Relaxed structures: amorphous Ge43Si8S25Se24

A learned potential made each cell by melting and quenching, and DFT then relaxed it at 0 K.

A cell of the glass, with its volume free (43 Ge, 25 S, 24 Se and 8 Si atoms), relaxed in r2SCAN+rVV10:
100
Lattice="13.6309 0 0 0 13.6309 0 0 0 13.6309" pbc="T T T"
Se 3.604 6.641 0.058
S 9.746 11.757 0.149
S 8.544 4.273 0.209
Ge 2.67 9.036 0.206
Ge 1.928 2.479 0.287
S 7.785 0.735 0.612
Se 0.563 4.475 0.595
Ge 11.18 10.203 0.878
Se 11.036 1.731 1.173
S 3.921 3.121 1.21
Se 13.197 11.512 1.272
Ge 5.63 7.315 1.518
Ge 9.64 13.453 1.581
Ge 5.899 11.009 1.677
S 0.923 1.059 1.842
Se 11.339 6.596 2.045
Se 4.799 13.18 2.016
S 8.457 9.013 2.101
S 4.317 9.369 2.07
Ge 2.192 12.533 2.064
Ge 3.67 5.007 2.789
Se 7.097 2.889 2.941
Se 0.836 8.457 2.922
Ge 10.607 8.775 2.892
Ge 1.097 4.645 2.992
Ge 7.597 10.599 3.498
Ge 13.158 6.519 3.595
Ge 0.981 2.264 3.803
Ge 8.863 12.791 3.797
Ge 7.217 0.96 4.389
Ge 5.014 13.462 4.434
Ge 3.181 1.512 4.726
Se 12.741 12.526 4.68
Ge 5.912 9.15 4.774
Si 6.529 3.728 4.971
Se 4.165 3.75 5.09
Ge 1.827 8.895 5.056
S 2.435 11.063 5.074
S 6.944 5.773 5.243
Se 3.627 7.34 5.231
Ge 9.993 8.162 5.257
Ge 13.489 0.969 5.619
Ge 4.627 11.232 5.593
Ge 10.535 12.489 5.582
Ge 12.262 7.168 5.769
S 11.009 3.52 5.919
S 7.401 2.272 6.243
Se 2.042 0.374 6.597
Ge 10.442 10.246 6.559
Se 1.327 3.877 6.831
Ge 0.394 8.377 6.933
Si 11.726 1.863 7.041
Se 6.871 8.789 7.102
Ge 11.595 5.323 7.197
S 10.256 0.33 7.266
Ge 6.418 6.337 7.468
Ge 3.853 7.109 7.673
Ge 12.558 10.119 7.787
S 9.795 6.24 8.149
Ge 4.706 11.245 8.13
S 4.509 2.432 8.205
Ge 8.611 10.17 8.259
Ge 2.159 2.145 8.455
Ge 8.139 4.663 8.487
Ge 1.421 6.69 8.49
S 13.484 12.092 8.495
Ge 13.49 4.532 8.622
Se 3.386 9.339 8.661
S 7.016 0.263 8.849
Se 12.413 2.275 9.134
Ge 6.87 11.669 9.242
S 3.631 12.845 9.397
Si 5.045 0.836 9.457
S 12.118 8.653 9.471
S 8.686 8.842 10.093
S 10.617 11.598 10.451
Si 12.744 11.925 10.453
S 7.546 5.28 10.71
Si 10.615 9.482 10.725
Se 1.368 7.178 10.92
S 2.841 3.876 11.015
Ge 0.731 4.873 11.049
Se 9.415 2.134 11.353
Ge 2.362 1.507 11.521
Se 11.118 5.462 11.509
Ge 4.762 7.469 11.53
S 0.237 10.444 11.499
Se 7.115 11.948 11.603
Se 4.95 1.381 11.791
Si 9.116 4.379 11.76
S 13.021 13.587 11.768
S 4.098 9.779 11.977
Ge 12.428 3.551 12.242
Ge 4.76 3.956 12.533
Se 11.045 8.546 12.78
Se 6.907 8.024 12.949
Ge 6.106 10.288 12.907
Si 0.39 12.034 12.872
Se 2.564 12.54 13.243
Si 9.146 2.235 13.609

A cell of the glass, with its volume free (43 Ge, 25 S, 24 Se and 8 Si atoms), relaxed in r2SCAN+rVV10:
100
Lattice="13.5271 0 0 0 13.5271 0 0 0 13.5271" pbc="T T T"
Ge 9.147 6.536 0.054
Ge 0.228 10.109 0.109
Se 8.651 12.174 0.147
Ge 7.845 4.34 0.229
Ge 3.391 7.526 0.227
Ge 12.167 0.657 0.514
Se 4.969 12.655 0.606
S 8.169 8.5 0.753
Ge 5.067 1.797 1.019
Ge 11.498 6.917 0.96
Se 12.734 4.898 1.088
Ge 5.396 4.69 1.214
Si 6.284 7.631 1.221
Ge 13.028 12.059 1.337
Ge 8.878 2.404 1.426
S 4.733 8.997 1.502
Se 2.881 5.498 1.7
S 1.347 9.035 1.758
Se 1.737 12.668 2.085
S 7.037 1.498 2.503
Ge 12.558 2.01 2.57
Se 6.568 6.125 2.883
Ge 9.104 10.916 2.915
Se 11.587 8.008 3.143
Ge 3.645 1.692 3.189
Ge 10.374 2.994 3.293
Ge 11.641 11.488 3.269
S 5.908 11.632 3.42
Si 0.142 8.864 3.503
Ge 1.287 2.439 3.716
Ge 7.725 13.082 3.736
S 10.085 5.146 3.888
Se 4.942 3.506 4.242
Ge 3.303 5.722 4.168
Se 11.88 0.167 4.273
S 13.055 10.481 4.736
Se 1.185 4.464 4.841
Se 1.575 7.842 4.972
S 5.265 8.697 4.984
Ge 3.945 0.21 5.191
Ge 0.609 0.54 5.25
Si 6.324 10.503 5.168
S 9.849 2.294 5.408
Se 8.623 10.333 5.386
Ge 2.118 11.954 5.449
Ge 6.355 0.151 5.789
Si 10.126 4.334 5.86
Ge 3.229 9.521 5.902
Ge 8.363 7.779 6.107
Si 4.891 3.01 6.486
S 3.253 1.73 6.853
S 11.912 4.816 6.939
Se 5.812 11.621 7.094
Se 6.833 2.019 7.199
S 8.705 5.119 7.272
Se 10.532 8.19 7.289
Se 13.301 1.334 7.37
S 4.805 4.954 7.354
Se 11.381 11.507 7.739
S 1.69 11.625 7.735
Ge 9.547 13.372 7.822
Si 10.532 6.052 7.989
Ge 6.764 8.357 8.148
Ge 4.095 8.734 8.32
Se 0.791 7.794 8.364
Ge 13.404 12.742 8.365
S 1.636 4.296 8.855
Si 3.753 4.484 9.151
Se 10.555 1.569 9.316
Si 1.667 6.228 9.732
Ge 7.542 10.178 9.668
S 8.382 12.314 9.694
Ge 2.829 1.239 9.812
Ge 11.376 10.008 9.819
S 7.128 6.849 9.887
S 4.372 12.954 9.949
Ge 3.798 10.745 10.129
S 4.545 2.865 10.213
Se 10.983 5.957 10.188
S 3.77 6.379 10.183
Ge 6.854 0.574 10.256
Ge 0.077 8.769 10.484
Ge 0.007 12.6 10.813
S 9.34 9.405 10.962
Ge 8.997 1.6 11.137
Ge 9.043 7.067 11.051
S 12.835 3.133 11.267
Se 8.171 3.831 11.42
S 11.564 11.73 11.388
S 0.64 6.609 11.549
Se 5.965 10.286 11.58
Ge 1.724 10.954 11.745
Ge 0.009 1.214 12.1
Ge 6.637 12.591 12.321
Se 2.396 1.461 12.624
Ge 0.721 4.41 12.679
Se 11.895 8.772 12.993
S 5.553 6.445 13.078
Ge 9.782 0.76 13.357
Ge 2.686 12.676 13.367

A cell of the glass, with its volume free (43 Ge, 25 S, 24 Se and 8 Si atoms), relaxed in r2SCAN+rVV10:
100
Lattice="13.5695 0 0 0 13.5695 0 0 0 13.5695" pbc="T T T"
Ge 5.838 6.854 0.075
Se 0.748 0.895 0.25
S 1.786 7.06 0.333
Ge 4.002 11.939 0.268
Ge 12.592 12.777 0.395
Ge 0.154 10.582 0.814
Ge 7.302 0.594 0.86
Ge 4.68 0.644 1.014
Ge 9.475 3.936 1.009
Ge 13.555 5.926 1.232
S 7.627 7.882 1.331
Se 11.524 9.636 1.582
Ge 3.766 6.942 1.668
S 11.068 0.174 1.85
Se 3.854 10.115 1.836
S 3.451 4.601 1.904
Se 8.222 11.482 2.091
Ge 0.355 3.702 2.345
Ge 8.527 5.988 2.428
Ge 5.833 3.856 2.602
Se 11.332 3.896 2.69
Ge 12.503 7.685 2.739
Ge 1.67 10.533 2.818
S 7.863 1.623 2.853
Ge 7.049 9.438 3.18
Ge 3.691 0.722 3.29
Ge 12.305 1.635 3.375
Ge 10.368 11.108 3.44
Ge 10.305 7.113 3.785
Se 6.655 5.774 4.115
Ge 3.168 7.267 4.114
Ge 0.943 8.47 4.074
Ge 2.051 12.59 4.125
S 13.332 12.652 4.089
Ge 8.036 13.248 4.1
Ge 2.713 4.825 4.192
Ge 4.262 2.92 4.343
S 0.535 4.603 4.51
Se 5.37 12.857 4.488
Se 9.198 9.096 4.622
S 10.932 1.03 5.232
S 10.778 5.736 5.516
Ge 4.942 8.442 5.565
Si 12.613 13.529 5.926
S 8.452 3.217 6.149
S 3.15 9.891 6.181
Ge 0.978 9.119 6.496
Ge 2.261 12.074 6.523
Ge 5.399 0.382 6.637
S 0.664 1.136 6.635
Ge 6.8 4.848 6.576
Se 4.693 2.628 6.65
S 12.024 11.908 7.16
S 7.461 0.06 7.422
Ge 11.108 3.33 7.363
Si 10.164 6.568 7.366
S 8.093 7.133 7.413
S 1.306 7.06 7.48
S 4.8 7.125 7.543
S 11.387 8.354 7.463
Si 8.237 2.008 7.88
Ge 0.54 11.077 8.113
Se 3.899 12.867 8.062
Ge 13.365 2.382 8.429
Se 1.789 3.771 8.503
Si 3.034 7.531 8.622
S 10.122 1.627 8.726
S 10.458 5.115 8.842
Se 9.193 10.966 9.01
Si 10.752 9.311 9.234
Se 6.99 3.248 9.363
S 2.931 9.549 9.371
Ge 11.296 12.558 9.671
Ge 7.659 6.769 9.768
Se 0.336 0.708 10.226
Se 6.407 9.097 10.184
Se 12.471 10.261 10.337
Si 1.474 4.914 10.416
Se 3.395 6.181 10.502
Se 13.195 6.249 10.637
Se 9.829 7.858 10.723
Ge 5.563 12.321 10.729
Se 4.402 1.144 10.979
Si 6.627 1.711 11.004
S 7.692 13.482 10.984
Ge 8.502 10.018 11.329
Ge 2.732 9.387 11.635
Si 0.141 2.122 11.983
Se 2.476 11.792 12.016
S 11.826 3.087 12.095
S 1.631 3.664 12.172
Ge 5.151 8.942 12.319
Se 10.739 12.52 12.473
Ge 0.483 8.623 12.6
Ge 12.309 5.283 12.699
Se 6.972 2.849 12.957
S 5.936 11.074 12.96
Ge 4.355 2.7 13.064
Se 10.075 5.909 13.189
Ge 9.745 0.986 13.543

A cell of the glass, with its volume free (43 Ge, 25 S, 24 Se and 8 Si atoms), relaxed in r2SCAN+rVV10:
100
Lattice="13.5678 0 0 0 13.5678 0 0 0 13.5678" pbc="T T T"
Si 10.387 9.9 0.1
S 7.391 12.163 0.082
Se 3.799 5.932 0.478
Ge 12.753 12.648 0.61
Se 6.023 1.716 0.801
S 3.041 13.228 1.092
Se 9.923 0.87 1.247
Si 2.927 11.162 1.419
Ge 7.62 0.234 1.628
Se 0.627 10.561 1.609
Ge 0.349 1.663 1.768
Se 12.145 3.503 1.831
Ge 8.798 6.795 1.837
Ge 8.39 4.354 1.992
Ge 11.433 6.424 1.969
Se 10.189 10.751 2.211
Ge 3.947 4.324 2.301
Ge 6.202 3.356 2.536
S 0.87 5.96 2.913
Se 2.273 2.707 2.979
Ge 10.096 2.701 3.074
Ge 3.429 0.08 3.381
Ge 7.584 8.228 3.449
Se 3.743 10.843 3.53
Ge 6.323 10.518 3.622
Se 7.427 0.009 3.976
Ge 11.934 7.903 4.027
S 4.195 5.645 4.069
Ge 13.093 4.394 4.155
Ge 9.799 9.207 4.177
S 11.012 5.734 4.295
Se 12.135 13.482 4.332
Si 2.206 6.264 4.512
Ge 0.996 13.363 4.502
Ge 6.354 2.122 4.739
S 7.345 6.589 5.013
S 2.326 8.312 5.014
S 8.124 3.428 5.773
Se 9.745 10.845 5.955
S 1.077 1.478 6.095
Se 6.219 9.945 6.122
Se 1.055 11.381 6.069
Si 12.564 1.136 6.24
S 11.418 2.901 6.333
Ge 9.493 1.483 6.478
Se 1.445 5.281 6.467
Ge 12.559 8.126 6.451
Si 6.548 7.684 6.612
Ge 4.791 1.389 6.731
Ge 3.227 12.55 6.79
Ge 1.39 7.658 6.986
S 4.824 6.62 7.21
Se 6.723 13.329 7.3
S 11.542 6.394 7.447
Ge 11.555 10.158 7.379
Ge 4.278 10.403 7.651
S 11.928 0.115 7.995
Ge 7.441 3.865 7.959
S 8.015 8.017 8.115
Ge 13.27 11.795 8.144
Se 5.229 3.203 8.268
Ge 3.518 8.122 8.316
Se 8.922 2.188 8.951
Se 2.716 13.502 8.996
Ge 7.923 6.061 9.215
Ge 11.2 3.174 9.451
Ge 11.558 7.206 9.524
Si 6.687 12.778 9.457
Se 10.788 9.43 9.581
Se 5.464 10.81 9.788
Ge 10.1 5.372 10.219
S 0.169 7.259 10.201
Ge 0.49 4.984 10.269
S 2.116 10.213 10.335
S 8.609 12.267 10.286
Se 3.128 5.125 10.371
Ge 4.062 7.388 10.664
Ge 0.01 1.245 10.847
Ge 13.317 11.039 10.847
Ge 3.461 12.13 10.936
S 6.069 0.608 10.956
Ge 6.462 6.444 11.19
S 11.303 2.127 11.656
Se 6.344 4.084 11.693
Si 7.825 13.39 11.928
Ge 2.506 8.746 12.151
S 0.567 12.91 12.168
S 9.748 5.547 12.476
S 8.67 9.297 12.484
Ge 9.297 1.678 12.599
Si 2.767 4.561 12.593
S 3.129 2.512 12.739
S 11.121 11.633 12.659
S 0.614 4.783 12.776
Ge 0.221 9.545 12.918
Ge 0.818 2.388 12.97
Ge 8.247 3.858 13.133
Ge 8.062 7.221 13.068
Se 11.865 8.164 13.261
Se 4.131 9.854 13.562

A cell of the glass, with its volume free (43 Ge, 25 S, 24 Se and 8 Si atoms), relaxed in r2SCAN+rVV10:
100
Lattice="13.6119 0 0 0 13.6119 0 0 0 13.6119" pbc="T T T"
Se 2.635 2.498 0.075
S 3.869 8.06 0.256
Si 9.819 10.776 0.257
S 11.323 12.194 0.361
Se 0.078 8.721 0.458
Si 1.466 0.739 0.936
Se 8.118 6.382 0.88
Ge 10.559 6.666 0.963
Se 5.193 11.517 1.002
S 7.803 0.181 1.074
Ge 2.846 11.6 1.223
Se 0.068 5.151 1.346
Ge 2.204 9.242 1.259
Ge 5.501 0.264 1.394
Se 12.902 1.299 1.378
Ge 9.484 2.351 2.245
Se 8.986 10.559 2.463
Ge 13.344 3.191 2.735
S 5.931 4.636 2.781
Se 2.437 13.371 2.796
Si 8.5 12.884 2.875
Ge 11.465 9.478 3.036
Se 12.901 11.437 3.119
Ge 1.129 6.075 3.221
S 10.118 0.414 3.504
Ge 2.313 8.209 3.485
Ge 10.707 5.885 3.696
S 4.583 7.949 3.66
Ge 5.939 1.166 3.778
Ge 7.462 3.223 3.768
Se 11.159 3.456 3.913
Ge 1.737 2.528 4.09
Se 2.743 4.695 4.137
Si 5.739 6.207 4.216
S 7.628 7.357 4.307
S 6.958 12.787 4.34
S 12.895 6.007 4.768
Se 3.821 11.348 5.02
Ge 0.134 11.286 5.304
S 11.055 9.008 5.426
Ge 1.338 9.143 5.53
Se 4.312 1.398 5.57
Ge 7.448 9.358 5.741
Ge 9.1 6.151 5.869
S 0.482 2.512 6.124
Ge 7.387 4.297 6.065
S 5.427 5.461 6.149
Ge 12.96 7.838 6.107
Se 9.607 12.12 6.241
Ge 2.043 12.497 6.284
Ge 5.049 10.069 6.672
Ge 11.657 10.97 6.662
S 1.844 5.714 7.341
Ge 5.767 0.823 7.417
Ge 2.809 9.229 7.537
Ge 1.742 1.094 7.597
Ge 9.848 1.361 7.574
Ge 0.123 4.263 7.655
Se 8.027 7.929 7.731
Ge 7.596 2.539 7.757
Ge 11.239 4.866 7.839
Ge 5.89 11.997 8.097
Se 12.977 0.149 8.236
S 1.939 11.234 8.233
Ge 8.366 11.705 8.311
Ge 12.8 7.853 8.601
Ge 1.62 7.41 8.832
Ge 11.455 9.894 8.869
S 4.473 1.689 9.147
S 10.801 2.943 9.272
S 4.983 5.091 9.271
Ge 9.053 9.519 9.366
Se 8.895 0.102 9.512
S 0.713 3.244 9.624
Si 12.661 1.943 9.686
Ge 6.157 3.202 9.714
Se 11.715 6.181 9.845
S 5.512 12.005 10.315
Ge 0.53 12.773 10.34
Se 8.13 5.886 10.696
S 5.26 8.185 10.69
Ge 3.754 13.491 10.695
Se 12.249 11.057 10.815
Si 5.824 6.11 10.91
Se 2.01 6.55 11.092
S 2.335 10.004 11.363
Ge 0.299 8.741 11.61
Se 12.773 1.011 11.721
Si 3.416 8.269 11.798
Ge 8.227 8.922 11.823
Ge 10.614 12.936 11.797
Ge 6.035 3.092 12.193
S 8.342 11.272 12.454
Si 8.75 5.044 12.794
Ge 4.546 1.201 12.869
S 8.161 2.996 12.917
Se 5.117 5.207 12.866
S 10.856 4.999 12.953
Se 10.566 8.768 12.954
S 1.562 12.636 13.263

A cell of the glass, with its volume free (43 Ge, 25 S, 24 Se and 8 Si atoms), relaxed in r2SCAN+rVV10:
100
Lattice="13.573 0 0 0 13.573 0 0 0 13.573" pbc="T T T"
Se 13.42 7.491 0.042
Ge 3.541 13.558 0.198
Se 7.414 1.263 0.347
S 8.459 10.321 0.293
Ge 6.449 7.1 0.56
Ge 11.185 8.965 0.667
S 0.392 3.925 0.925
Ge 2.149 7.734 0.941
Ge 9.762 6.666 1.053
Se 3.41 2.106 1.362
S 0.531 11.689 1.361
S 10.924 2.796 1.481
Se 4.968 5.374 1.623
Ge 2.841 11.655 1.593
Ge 12.916 0.437 1.93
S 5.651 10.22 2.021
Ge 5.911 2.512 2.124
Si 7.725 9.761 2.212
Se 10.699 12.818 2.283
Ge 10.473 4.743 2.617
Se 7.925 7.513 2.673
Se 5.955 0.109 2.976
S 11.51 9.146 3.006
Ge 1.669 6.95 3.636
Si 10.586 10.954 3.64
S 8.452 10.798 3.894
Ge 2.863 12.306 4.015
Ge 9.254 3.25 4.245
Se 1.035 4.447 4.275
Ge 8.569 0.695 4.352
Se 4.009 6.969 4.385
Ge 12.192 5.034 4.54
Ge 13.27 0.515 4.56
S 0.68 11.907 4.605
S 7.429 4.614 4.679
Se 4.208 2.83 4.834
Ge 4.584 0.332 4.939
S 3.979 10.578 4.904
Ge 10.931 0.075 5.519
Se 0.645 8.41 5.455
S 11.163 11.329 5.661
Si 6.186 3.37 5.849
Se 11.075 3.446 5.911
Ge 12.749 6.777 6.258
S 7.352 1.644 6.408
Ge 0.941 1.512 6.516
Ge 1.847 3.918 6.52
Ge 3.723 7.769 6.607
Se 6.146 8.45 6.628
S 7.046 11.885 6.719
Ge 2.903 10.171 6.863
Ge 0.786 11.702 7.029
S 2.377 13.499 7.136
Ge 5.633 0.068 7.342
Ge 7.638 6.458 7.516
S 9.455 8.775 7.564
Ge 3.449 5.489 7.708
Se 5.733 4.565 7.8
Se 0.254 5.257 7.846
S 10.779 0.695 7.894
Si 6.167 10.409 7.95
Ge 11.376 7.687 8.103
Ge 12.917 1.289 8.442
S 4.24 10.916 8.613
Ge 9.763 12.326 8.975
Se 10.528 5.689 9.117
Si 8.589 8.632 9.542
Se 0.323 13.053 9.674
Se 3.576 2.127 9.788
S 7.374 6.942 9.781
S 7.325 10.343 9.774
Ge 12.214 9.168 9.949
Si 2.797 5.527 10.065
Se 7.112 2.515 10.23
Ge 11.98 11.723 10.163
Ge 13.117 2.958 10.294
Ge 6.718 13.564 10.256
S 2.067 7.505 10.488
Ge 12.307 5.282 10.617
Ge 1.888 3.401 10.815
Ge 13.492 7.432 11.173
Se 10.142 8.918 11.19
Se 9.037 13.277 11.218
Se 4.745 5.581 11.371
Ge 5.084 2.879 11.61
S 1.552 10.453 11.778
Ge 8.861 2.226 12.046
Se 5.01 9.74 12.033
S 12.337 1.8 12.1
S 1.737 0.238 12.424
S 12.063 11.898 12.443
S 11.153 5.022 12.554
Ge 5.859 13.391 12.729
Si 0.591 12.02 12.804
Ge 2.272 3.606 13.296
Se 8.155 5.507 13.293
Ge 3.046 9.793 13.394
Si 12.193 3.411 13.452
Ge 3.396 5.777 13.498
Ge 6.289 11.041 13.55
